Relaxed surfaces of Li2Ge3B12 (P42/mmc)

Miller indices refer to the conventional cell with roughly a = 6.7 Å, c = 6.7 Å. A slab's termination, or an adsorbate's site, needn't be the most stable one. Unless it was free, the lattice is the bulk crystal's, which may come from another functional.

A (100) slab (48 B, 12 Ge and 8 Li atoms), relaxed in r2SCAN with the first 26 atoms held:
68
Lattice="6.7791 0 0 0 6.9265 0 0 0 27.515" pbc="T T F"
B 1.904 0 11.207
B 4.875 0 11.207
B 2.525 1.469 12.081
B 4.255 1.469 12.081
Li 0 1.565 12.081
Ge 1.695 3.463 12.081
Ge 5.084 3.463 12.081
Li 0 5.361 12.081
B 2.525 5.457 12.081
B 4.255 5.457 12.081
B 1.904 0 12.955
B 4.875 0 12.955
B 3.39 0.859 13.559
B 3.39 6.067 13.559
Ge 0 0 13.956
Li 3.39 3.463 13.979
B 0.865 3.463 14.075
B 5.914 3.463 14.075
B 0 1.986 14.685
B 0 4.94 14.685
Ge 3.39 1.588 15.545
B 1.485 2.589 15.545
B 5.294 2.589 15.545
B 1.485 4.337 15.545
B 5.294 4.337 15.545
Ge 3.39 5.338 15.545
Li 3.39 3.463 6.867
B 0.858 3.463 7.097
B 5.921 3.463 7.097
Ge 0 0 7.489
B 0 2.07 7.612
B 0 4.856 7.612
B 1.507 2.553 8.481
B 5.272 2.553 8.481
B 1.507 4.374 8.481
B 5.272 4.374 8.481
Ge 3.39 1.362 8.635
Ge 3.39 5.565 8.635
B 0 2.034 9.375
B 0 4.893 9.375
B 0.872 3.463 10.007
B 5.907 3.463 10.007
Ge 0 0 10.11
Li 3.39 3.463 10.152
B 3.39 0.878 10.657
B 3.39 6.049 10.657
B 0 1.966 16.408
B 0 4.96 16.408
B 0.874 3.463 16.949
B 5.905 3.463 16.949
Li 3.39 3.463 17.16
Ge 0 0 17.293
B 3.39 0.863 17.646
B 3.39 6.063 17.646
B 1.881 0 18.267
B 4.898 0 18.267
Ge 1.41 3.463 18.953
Ge 5.369 3.463 18.953
B 2.446 1.524 19.151
B 4.333 1.524 19.151
B 2.446 5.402 19.151
B 4.333 5.402 19.151
B 1.95 0 20.091
B 4.829 0 20.091
Li 0 1.306 20.195
Li 0 5.621 20.195
B 3.39 0.799 20.38
B 3.39 6.127 20.38

A (111) slab (72 B, 18 Ge and 12 Li atoms), relaxed in r2SCAN:
102
Lattice="9.6919 0 0 4.7417 8.4527 0 0 0 25.2988" pbc="T T F"
Li 11.381 5.587 6.807
Li 6.218 8.414 6.857
B 3.798 0.084 7.402
B 9.813 7.518 7.437
B 5.304 0.664 7.532
B 10.308 2.205 7.54
B 9.581 3.685 7.534
B 8.682 2.31 7.651
Ge 13.092 7.483 7.733
B 9.422 0.828 7.898
Ge 3.525 3.497 7.876
B 11.202 3.6 7.862
B 7.941 3.775 7.861
Ge 7.09 5.541 8.016
B 4.09 1.546 8.331
B 8.409 7.062 8.33
B 11.167 8.12 8.34
B 2.993 0.189 9.005
B 10.096 6.77 9.027
B 5.794 1.324 9.057
B 4.263 4.613 9.436
B 5.627 5.698 9.447
B 3.988 6.354 9.424
Ge 0.913 0.403 9.628
Li 8.035 0.771 9.627
Ge 7.035 3.018 9.609
Ge 10.845 4.887 9.671
Li 2.002 2.536 9.751
B 4.269 0.879 10.008
B 8.859 7.534 9.998
B 10.495 8.292 10.025
B 3.012 5.298 10.437
B 5.652 4.276 10.455
B 5.215 7.058 10.469
B 4.032 3.99 11.111
B 6.287 5.809 11.126
B 13.264 6.831 11.118
B 9.866 1.74 11.269
B 8.46 2.87 11.255
B 10.131 3.534 11.263
Ge 8.364 6.183 11.542
Ge 3.431 1.998 11.638
Li 5.938 1.99 11.609
Li 6.959 8.171 11.74
Ge 11.858 8.264 11.709
B 5.24 4.715 12.121
B 3.592 5.43 12.111
B 5.04 6.501 12.138
B 8.395 1.437 12.279
B 1.423 2.41 12.296
B 8.943 4.289 12.271
B 10.024 1.143 13.028
B 7.852 3.021 13.002
B 10.572 3.995 13.02
B 5.682 0.002 13.188
B 4.035 0.717 13.178
B 8.976 7.383 13.161
Ge 11.85 5.62 13.589
Li 7.058 5.714 13.559
Li 3.337 3.442 13.69
Ge 5.844 3.433 13.661
Ge 5.652 7.702 13.757
B 8.836 1.898 14.036
B 10.507 2.561 14.043
B 9.101 3.691 14.03
B 5.243 1.442 14.188
B 10.445 7.053 14.181
B 7.729 8.076 14.173
B 3.623 1.156 14.844
B 8.801 6.827 14.83
B 6.263 0.134 14.862
B 5.006 4.553 15.291
B 3.522 5.593 15.274
B 5.158 6.35 15.301
Li 7.273 2.895 15.547
Ge 8.122 0.544 15.628
Ge 2.24 2.414 15.69
Li 10.931 4.661 15.672
Ge 8.362 5.029 15.671
B 5.012 0.819 15.863
B 10.028 7.53 15.875
B 8.39 8.187 15.851
B 3.481 4.108 16.242
B 6.282 5.242 16.294
B 13.612 7.114 16.272
B 5.185 3.885 16.968
B 12.541 5.765 16.959
B 5.608 6.823 16.969
Ge 6.926 8.344 17.282
B 1.334 1.656 17.438
B 7.765 1.832 17.436
Ge 5.75 1.934 17.423
B 9.544 4.604 17.401
B 10.285 3.122 17.647
Ge 10.616 6.401 17.566
B 9.386 1.747 17.765
B 8.659 3.227 17.759
B 3.971 4.768 17.767
B 5.477 5.348 17.897
B 4.204 6.367 17.861
Li 7.799 5.47 18.442
Li 12.327 8.298 18.492
